Relaxed structures from a DFT study of Nb(N(CH3)2)5 adsorbed on Si-terminated NbSi2(10-12)

They can include metastable forms and reference structures, such as a clean host or a free molecule. Learned potentials proposed many of the starting structures, and made any amorphous part.

A slab (C10H30N5Nb37Si80), relaxed in rev-vdW-DF2 with the first 60 atoms held:
162
Lattice="14.3393 0 0 -1.4309 14.2677 0 0 0 27.5" pbc="T T F"
Si 10.837 1.617 6
Si 6.56 2.243 6.037
Si -0.275 5.184 6
Si 9.787 5.81 6.037
Si 2.952 8.751 6
Si 13.014 9.377 6.037
Si 6.179 12.318 6
Si 1.902 12.944 6.037
Si 13.782 0.504 6.487
Si 2.67 4.071 6.487
Si 5.897 7.638 6.487
Si 9.124 11.205 6.487
Nb 8.364 0.541 6.881
Si 4.105 1.081 6.863
Nb 11.592 4.108 6.881
Si 7.332 4.648 6.863
Nb 0.479 7.675 6.881
Si 10.559 8.215 6.863
Nb 3.706 11.241 6.881
Si -0.553 11.782 6.863
Nb 0.284 2.986 7.313
Nb 3.511 6.553 7.313
Nb 6.738 10.12 7.313
Nb 9.965 13.687 7.313
Nb 1.702 0.082 7.744
Nb 4.929 3.648 7.744
Nb 8.156 7.215 7.744
Nb 11.384 10.782 7.744
Si 9.119 3.031 7.763
Si 12.346 6.598 7.763
Si 1.234 10.165 7.763
Si 4.461 13.732 7.763
Si 12.238 1.901 8.138
Si 1.126 5.468 8.138
Si 4.353 9.035 8.138
Si 7.58 12.602 8.138
Si 6.803 2.023 8.588
Si 2.526 2.649 8.626
Si 10.03 5.59 8.588
Si 5.753 6.216 8.626
Si 13.257 9.157 8.588
Si 8.981 9.783 8.626
Si 2.145 12.724 8.588
Si 12.208 13.35 8.626
Si 9.748 0.911 9.076
Si 12.975 4.478 9.076
Si 1.863 8.045 9.076
Si 5.09 11.611 9.076
Nb 4.331 0.947 9.47
Si 0.071 1.487 9.451
Nb 7.558 4.514 9.47
Si 3.298 5.054 9.451
Nb 10.785 8.081 9.47
Si 6.525 8.621 9.451
Nb -0.327 11.648 9.47
Si 9.753 12.188 9.451
Nb 10.589 3.393 9.901
Nb -0.523 6.959 9.901
Nb 2.704 10.526 9.901
Nb 5.931 14.093 9.901
Nb 12.006 0.494 10.303
Si 5.084 3.427 10.323
Nb 0.894 4.061 10.304
Si 8.312 6.995 10.324
Nb 4.122 7.629 10.309
Si 11.537 10.561 10.323
Nb 7.349 11.195 10.309
Si 0.427 14.128 10.324
Si 8.222 2.305 10.711
Si 11.448 5.872 10.713
Si 0.338 9.436 10.709
Si 3.565 13.005 10.711
Si 12.833 3.068 11.191
Si 1.723 6.637 11.181
Si 4.95 10.206 11.184
Si 8.177 13.773 11.179
Si 2.719 2.43 11.261
Si 5.949 5.997 11.256
Si 9.178 9.564 11.258
Si 12.397 13.131 11.262
Si 5.711 1.326 11.704
Si 8.938 4.895 11.704
Si 12.162 8.461 11.703
Si 1.059 12.021 11.697
Nb 0.303 1.383 12.035
Nb 3.531 4.951 12.037
Nb 6.76 8.518 12.036
Nb 9.986 12.086 12.034
Si 10.464 1.902 12.223
Si 13.685 5.472 12.215
Si 2.576 9.038 12.219
Si 5.804 12.603 12.217
Nb 3.36 0.202 12.404
Nb 6.584 3.771 12.407
Nb 9.81 7.339 12.41
Nb 13.041 10.902 12.4
Si 12.253 0.241 12.934
Nb 7.965 0.889 12.863
Si 1.144 3.808 12.934
Nb 11.194 4.46 12.865
Si 4.383 7.364 12.945
Nb 0.078 8.025 12.865
Si 7.61 10.928 12.946
Nb 3.307 11.591 12.867
Si 4.21 2.637 13.201
Si 7.432 6.204 13.204
Si 10.662 9.777 13.209
Si -0.433 13.337 13.188
Si 12.835 2.613 13.604
Si 8.917 3.306 13.602
Si 1.706 6.183 13.578
Si 12.143 6.878 13.606
Si 4.92 9.736 13.579
Si 1.031 10.438 13.608
Si 8.151 13.303 13.573
Si 4.263 14.002 13.608
H 12.248 13.142 15.339
H 13.375 5.014 15.417
H 1.369 1.346 15.528
H 2.133 2.953 15.591
H 11.028 2.164 15.731
H 10.385 0.519 15.989
H 0.488 4.277 16.147
C 1.918 2.036 16.185
H 11.197 4.482 16.202
H 10.778 13.719 16.174
C 11.782 13.315 16.337
H 0.057 13.372 16.345
H 2.905 1.586 16.422
C 13.84 4.69 16.375
C 10.624 1.482 16.492
H 9.65 1.888 16.84
H 11.695 12.311 16.803
H -0.373 5.609 16.982
N 12.995 3.727 17.062
N 12.598 14.202 17.144
C 11.673 4.319 17.198
C -0.433 13.584 17.319
N 1.163 2.336 17.381
N 11.553 1.304 17.584
H 2.137 4.205 17.711
H 11.752 5.319 17.668
Nb 13.54 1.847 17.765
H 11.01 3.693 17.805
H -0.545 12.608 17.832
H 0.235 14.219 17.912
H 9.391 13.634 18.093
C 1.912 3.252 18.23
C 10.997 0.362 18.549
H 2.887 2.806 18.513
H 10.016 0.721 18.921
H 1.354 3.487 19.146
H 11.669 0.228 19.407
N 13.629 1.936 19.745
H 0.558 0.262 19.943
H 12.363 3.617 19.877
C 12.92 2.931 20.529
C 0.047 1.008 20.565
H 13.622 3.529 21.142
H 0.81 1.54 21.166
H 12.201 2.45 21.221
H 13.723 0.47 21.271

A slab (C10H30N5Nb37Si80), relaxed in rev-vdW-DF2 with the first 60 atoms held:
162
Lattice="14.3393 0 0 -1.4309 14.2677 0 0 0 27.5" pbc="T T F"
Si 10.837 1.617 6
Si 6.56 2.243 6.037
Si -0.275 5.184 6
Si 9.787 5.81 6.037
Si 2.952 8.751 6
Si 13.014 9.377 6.037
Si 6.179 12.318 6
Si 1.902 12.944 6.037
Si 13.782 0.504 6.487
Si 2.67 4.071 6.487
Si 5.897 7.638 6.487
Si 9.124 11.205 6.487
Nb 8.364 0.541 6.881
Si 4.105 1.081 6.863
Nb 11.592 4.108 6.881
Si 7.332 4.648 6.863
Nb 0.479 7.675 6.881
Si 10.559 8.215 6.863
Nb 3.706 11.241 6.881
Si -0.553 11.782 6.863
Nb 0.284 2.986 7.313
Nb 3.511 6.553 7.313
Nb 6.738 10.12 7.313
Nb 9.965 13.687 7.313
Nb 1.702 0.082 7.744
Nb 4.929 3.648 7.744
Nb 8.156 7.215 7.744
Nb 11.384 10.782 7.744
Si 9.119 3.031 7.763
Si 12.346 6.598 7.763
Si 1.234 10.165 7.763
Si 4.461 13.732 7.763
Si 12.238 1.901 8.138
Si 1.126 5.468 8.138
Si 4.353 9.035 8.138
Si 7.58 12.602 8.138
Si 6.803 2.023 8.588
Si 2.526 2.649 8.626
Si 10.03 5.59 8.588
Si 5.753 6.216 8.626
Si 13.257 9.157 8.588
Si 8.981 9.783 8.626
Si 2.145 12.724 8.588
Si 12.208 13.35 8.626
Si 9.748 0.911 9.076
Si 12.975 4.478 9.076
Si 1.863 8.045 9.076
Si 5.09 11.611 9.076
Nb 4.331 0.947 9.47
Si 0.071 1.487 9.451
Nb 7.558 4.514 9.47
Si 3.298 5.054 9.451
Nb 10.785 8.081 9.47
Si 6.525 8.621 9.451
Nb -0.327 11.648 9.47
Si 9.753 12.188 9.451
Nb 10.589 3.393 9.901
Nb -0.523 6.959 9.901
Nb 2.704 10.526 9.901
Nb 5.931 14.093 9.901
Nb 12.006 0.494 10.303
Si 5.084 3.427 10.323
Nb 0.894 4.061 10.304
Si 8.312 6.995 10.324
Nb 4.122 7.629 10.309
Si 11.538 10.561 10.323
Nb 7.349 11.195 10.309
Si 0.426 14.128 10.324
Si 8.222 2.305 10.711
Si 11.448 5.872 10.712
Si 0.337 9.436 10.71
Si 3.565 13.005 10.711
Si 12.833 3.068 11.191
Si 1.723 6.637 11.181
Si 4.95 10.206 11.184
Si 8.177 13.773 11.179
Si 2.719 2.429 11.261
Si 5.949 5.996 11.256
Si 9.178 9.564 11.258
Si 12.397 13.131 11.261
Si 5.711 1.326 11.704
Si 8.937 4.895 11.703
Si 12.162 8.461 11.703
Si 1.059 12.021 11.697
Nb 0.303 1.383 12.035
Nb 3.531 4.951 12.037
Nb 6.76 8.518 12.036
Nb 9.986 12.085 12.034
Si 10.463 1.902 12.223
Si 13.685 5.472 12.215
Si 2.576 9.037 12.219
Si 5.804 12.603 12.217
Nb 3.36 0.202 12.404
Nb 6.583 3.771 12.407
Nb 9.81 7.339 12.41
Nb 13.041 10.902 12.401
Si 12.253 0.241 12.934
Nb 7.965 0.889 12.863
Si 1.145 3.807 12.935
Nb 11.194 4.46 12.864
Si 4.383 7.364 12.945
Nb 0.078 8.025 12.865
Si 7.61 10.928 12.946
Nb 3.307 11.591 12.867
Si 4.209 2.637 13.201
Si 7.432 6.204 13.204
Si 10.662 9.776 13.209
Si -0.433 13.336 13.188
Si 12.833 2.612 13.603
Si 8.917 3.306 13.602
Si 1.706 6.183 13.578
Si 12.143 6.877 13.606
Si 4.921 9.736 13.579
Si 1.031 10.438 13.608
Si 8.151 13.303 13.573
Si 4.263 14.002 13.608
H 12.217 13.158 15.327
H 13.367 5.012 15.433
H 1.364 1.347 15.534
H 2.13 2.953 15.609
H 11.017 2.18 15.743
H 10.365 0.537 15.993
H 0.482 4.265 16.149
C 1.911 2.032 16.197
H 11.196 4.501 16.235
H 10.752 13.724 16.179
C 11.758 13.318 16.33
H 0.032 13.37 16.328
H 2.896 1.58 16.435
C 13.838 4.683 16.386
C 10.61 1.496 16.501
H 11.674 12.309 16.784
H 9.639 1.907 16.853
H -0.365 5.601 16.993
N 12.993 3.724 17.078
N 12.578 14.197 17.142
C 11.675 4.324 17.227
C -0.454 13.575 17.306
N 1.152 2.327 17.392
N 11.539 1.307 17.591
H 2.123 4.197 17.73
H 11.763 5.319 17.707
Nb 13.528 1.84 17.775
H 11.01 3.697 17.83
H -0.565 12.594 17.811
H 0.219 14.203 17.902
H 9.363 13.64 18.091
C 1.898 3.241 18.246
H 2.874 2.797 18.529
C 10.978 0.364 18.552
H 10.002 0.729 18.929
H 1.337 3.473 19.161
H 11.651 0.22 19.407
N 13.621 1.918 19.755
H 0.533 0.23 19.938
H 12.376 3.614 19.902
C 12.923 2.915 20.548
C 0.032 0.977 20.566
H 0.802 1.498 21.168
H 12.198 2.438 21.236
H 13.633 3.499 21.166
H 13.706 0.441 21.271

A slab (C10H30N5Nb37Si80), relaxed in rev-vdW-DF2 with the first 60 atoms held:
162
Lattice="14.3393 0 0 -1.4309 14.2677 0 0 0 27.5" pbc="T T F"
Si 10.837 1.617 6
Si 6.56 2.243 6.037
Si -0.275 5.184 6
Si 9.787 5.81 6.037
Si 2.952 8.751 6
Si 13.014 9.377 6.037
Si 6.179 12.318 6
Si 1.902 12.944 6.037
Si 13.782 0.504 6.487
Si 2.67 4.071 6.487
Si 5.897 7.638 6.487
Si 9.124 11.205 6.487
Nb 8.364 0.541 6.881
Si 4.105 1.081 6.863
Nb 11.592 4.108 6.881
Si 7.332 4.648 6.863
Nb 0.479 7.675 6.881
Si 10.559 8.215 6.863
Nb 3.706 11.241 6.881
Si -0.553 11.782 6.863
Nb 0.284 2.986 7.313
Nb 3.511 6.553 7.313
Nb 6.738 10.12 7.313
Nb 9.965 13.687 7.313
Nb 1.702 0.082 7.744
Nb 4.929 3.648 7.744
Nb 8.156 7.215 7.744
Nb 11.384 10.782 7.744
Si 9.119 3.031 7.763
Si 12.346 6.598 7.763
Si 1.234 10.165 7.763
Si 4.461 13.732 7.763
Si 12.238 1.901 8.138
Si 1.126 5.468 8.138
Si 4.353 9.035 8.138
Si 7.58 12.602 8.138
Si 6.803 2.023 8.588
Si 2.526 2.649 8.626
Si 10.03 5.59 8.588
Si 5.753 6.216 8.626
Si 13.257 9.157 8.588
Si 8.981 9.783 8.626
Si 2.145 12.724 8.588
Si 12.208 13.35 8.626
Si 9.748 0.911 9.076
Si 12.975 4.478 9.076
Si 1.863 8.045 9.076
Si 5.09 11.611 9.076
Nb 4.331 0.947 9.47
Si 0.071 1.487 9.451
Nb 7.558 4.514 9.47
Si 3.298 5.054 9.451
Nb 10.785 8.081 9.47
Si 6.525 8.621 9.451
Nb -0.327 11.648 9.47
Si 9.753 12.188 9.451
Nb 10.589 3.393 9.901
Nb -0.523 6.959 9.901
Nb 2.704 10.526 9.901
Nb 5.931 14.093 9.901
Nb 12.007 0.494 10.309
Si 5.084 3.427 10.325
Nb 0.894 4.062 10.304
Si 8.311 6.994 10.322
Nb 4.122 7.628 10.303
Si 11.539 10.564 10.324
Nb 7.349 11.197 10.309
Si 0.426 14.127 10.324
Si 8.222 2.304 10.712
Si 11.45 5.872 10.711
Si 0.337 9.439 10.712
Si 3.563 13.005 10.711
Si 12.834 3.071 11.183
Si 1.721 6.637 11.191
Si 4.951 10.203 11.178
Si 8.177 13.773 11.184
Si 2.717 2.428 11.253
Si 5.945 5.995 11.258
Si 9.177 9.564 11.254
Si 12.406 13.131 11.258
Si 5.711 1.324 11.704
Si 8.939 4.89 11.701
Si 12.165 8.465 11.698
Si 1.05 12.026 11.708
Nb 0.305 1.385 12.035
Nb 3.529 4.949 12.033
Nb 6.759 8.519 12.037
Nb 9.987 12.086 12.036
Si 10.462 1.903 12.219
Si 13.691 5.467 12.216
Si 2.578 9.033 12.222
Si 5.804 12.603 12.218
Nb 3.357 0.203 12.405
Nb 6.585 3.771 12.409
Nb 9.811 7.339 12.404
Nb 13.037 10.905 12.41
Si 12.269 0.229 12.946
Nb 7.964 0.89 12.866
Si 1.147 3.805 12.934
Nb 11.192 4.456 12.864
Si 4.381 7.362 12.933
Nb 0.081 8.024 12.863
Si 7.613 10.931 12.946
Nb 3.306 11.589 12.866
Si 4.205 2.637 13.191
Si 7.444 6.209 13.193
Si 10.659 9.771 13.202
Si -0.453 13.341 13.209
Si 12.809 2.604 13.579
Si 8.919 3.302 13.607
Si 1.711 6.17 13.602
Si 12.142 6.874 13.589
Si 4.933 9.746 13.573
Si 1.036 10.432 13.61
Si 8.146 13.303 13.579
Si 4.26 14.001 13.608
H 5.589 4.611 15.321
H 13.741 5.735 15.474
H 2.803 2.875 15.645
H 1.108 2.328 15.764
H 2.526 7.832 15.758
H 5.075 6.178 15.991
H 4.253 8.247 15.952
H 0.086 4.215 16.104
H 0.194 7.847 16.215
C 2.053 2.462 16.336
C 5.407 5.17 16.265
H 5.093 2.575 16.413
C -0.238 5.221 16.39
C 3.288 8.117 16.496
H 2.379 1.443 16.633
H 6.39 5.239 16.775
H 3.033 9.123 16.892
N 0.829 5.98 17.027
N 4.431 4.487 17.095
H 13.222 5.136 17.061
C 0.363 7.348 17.197
C 4.915 3.136 17.355
N 1.872 3.326 17.482
N 3.403 7.136 17.548
H -0.616 7.353 17.717
H -0.115 2.642 17.846
Nb 2.621 5.225 17.756
H 1.072 7.949 17.778
H 5.887 3.179 17.884
H 4.206 2.567 17.968
H 5.44 7.613 17.955
C 0.856 2.767 18.366
C 4.461 7.538 18.47
H 1.16 1.761 18.718
H 4.245 8.537 18.898
H 0.696 3.412 19.239
H 4.566 6.819 19.293
N 2.552 5.2 19.741
H 1.175 6.794 19.853
H 3.92 3.61 19.96
C 1.735 6.118 20.512
C 3.311 4.287 20.573
H 1.008 5.57 21.143
H 2.64 3.672 21.204
H 2.361 6.734 21.187
H 3.991 4.839 21.253

A slab (C10H30N5Nb37Si80), relaxed in rev-vdW-DF2 with the first 60 atoms held:
162
Lattice="14.3393 0 0 -1.4309 14.2677 0 0 0 27.5" pbc="T T F"
Si 10.837 1.617 6
Si 6.56 2.243 6.037
Si -0.275 5.184 6
Si 9.787 5.81 6.037
Si 2.952 8.751 6
Si 13.014 9.377 6.037
Si 6.179 12.318 6
Si 1.902 12.944 6.037
Si 13.782 0.504 6.487
Si 2.67 4.071 6.487
Si 5.897 7.638 6.487
Si 9.124 11.205 6.487
Nb 8.364 0.541 6.881
Si 4.105 1.081 6.863
Nb 11.592 4.108 6.881
Si 7.332 4.648 6.863
Nb 0.479 7.675 6.881
Si 10.559 8.215 6.863
Nb 3.706 11.241 6.881
Si -0.553 11.782 6.863
Nb 0.284 2.986 7.313
Nb 3.511 6.553 7.313
Nb 6.738 10.12 7.313
Nb 9.965 13.687 7.313
Nb 1.702 0.082 7.744
Nb 4.929 3.648 7.744
Nb 8.156 7.215 7.744
Nb 11.384 10.782 7.744
Si 9.119 3.031 7.763
Si 12.346 6.598 7.763
Si 1.234 10.165 7.763
Si 4.461 13.732 7.763
Si 12.238 1.901 8.138
Si 1.126 5.468 8.138
Si 4.353 9.035 8.138
Si 7.58 12.602 8.138
Si 6.803 2.023 8.588
Si 2.526 2.649 8.626
Si 10.03 5.59 8.588
Si 5.753 6.216 8.626
Si 13.257 9.157 8.588
Si 8.981 9.783 8.626
Si 2.145 12.724 8.588
Si 12.208 13.35 8.626
Si 9.748 0.911 9.076
Si 12.975 4.478 9.076
Si 1.863 8.045 9.076
Si 5.09 11.611 9.076
Nb 4.331 0.947 9.47
Si 0.071 1.487 9.451
Nb 7.558 4.514 9.47
Si 3.298 5.054 9.451
Nb 10.785 8.081 9.47
Si 6.525 8.621 9.451
Nb -0.327 11.648 9.47
Si 9.753 12.188 9.451
Nb 10.589 3.393 9.901
Nb -0.523 6.959 9.901
Nb 2.704 10.526 9.901
Nb 5.931 14.093 9.901
Nb 12.007 0.495 10.307
Si 5.083 3.427 10.322
Nb 0.894 4.063 10.31
Si 8.311 6.996 10.322
Nb 4.123 7.628 10.309
Si 11.537 10.569 10.321
Nb 7.348 11.195 10.308
Si 0.427 14.127 10.322
Si 8.22 2.305 10.71
Si 11.451 5.872 10.728
Si 0.337 9.44 10.707
Si 3.563 13.007 10.71
Si 12.831 3.074 11.194
Si 1.724 6.635 11.173
Si 4.951 10.204 11.183
Si 12.406 13.132 11.25
Si 8.179 13.772 11.181
Si 2.727 2.43 11.255
Si 5.952 5.998 11.254
Si 9.178 9.566 11.251
Si 5.704 1.329 11.71
Si 8.945 4.898 11.706
Si 12.169 8.475 11.683
Si 1.052 12.026 11.703
Nb 0.311 1.383 12.031
Nb 3.534 4.952 12.039
Nb 6.761 8.518 12.036
Nb 9.988 12.085 12.035
Si 10.473 1.888 12.22
Si 13.689 5.469 12.232
Si 2.579 9.036 12.214
Si 5.803 12.599 12.21
Nb 3.356 0.203 12.407
Nb 6.582 3.773 12.402
Nb 9.809 7.348 12.408
Nb 13.036 10.909 12.406
Si 12.281 0.214 12.941
Nb 7.962 0.879 12.859
Si 1.162 3.801 12.941
Nb 11.198 4.454 12.905
Si 4.389 7.364 12.945
Nb 0.081 8.028 12.859
Si 7.618 10.913 12.947
Nb 3.305 11.588 12.863
Si 4.194 2.635 13.214
Si 7.435 6.202 13.204
Si 10.65 9.773 13.204
Si -0.453 13.336 13.197
Si 12.836 2.578 13.581
Si 8.897 3.276 13.569
Si 1.714 6.194 13.566
Si 12.141 6.924 13.577
Si 4.917 9.735 13.578
Si 1.034 10.433 13.604
Si 8.117 13.273 13.569
Si 4.262 13.995 13.604
H 11.069 4.598 15.189
H 0.785 0.905 15.746
H 10.932 0.253 15.819
H 10.534 1.989 15.87
H 13.416 0.474 16.017
H 0.644 5.124 16.008
H 12.626 5.108 15.951
C 11.563 4.959 16.172
H 1.056 3.417 16.337
H 11.068 5.936 16.35
C 0.052 0.576 16.513
C 10.595 1.079 16.483
H 9.3 3.724 16.698
H 9.572 0.808 16.818
C 0.87 4.389 16.812
H -1.048 13.841 16.855
N 11.348 4.021 17.211
H 1.805 4.737 17.296
H 13.634 6.373 17.545
N 11.499 1.256 17.597
N -0.019 1.513 17.617
C 9.94 3.965 17.573
H 10.612 13.461 17.628
H 2.091 1.819 17.654
N -0.218 4.302 17.765
H 9.601 4.947 17.957
Nb 12.79 2.773 18.08
C 1.248 1.562 18.328
H 9.759 3.204 18.344
C -0.496 5.619 18.329
C 10.242 14.258 18.303
H 9.275 13.911 18.718
H 1.478 0.574 18.772
H 0.382 5.984 18.898
H 12.98 5.583 19.008
H 12.387 0.093 19.132
H 1.224 2.305 19.136
H 10.677 1.974 20.101
N 12.585 2.883 20.067
H 0.107 3.815 20.43
C 11.414 2.406 20.789
C 13.58 3.428 20.979
H 10.93 3.233 21.344
H 11.693 1.63 21.529
H 13.154 4.256 21.579
H 13.933 2.654 21.689
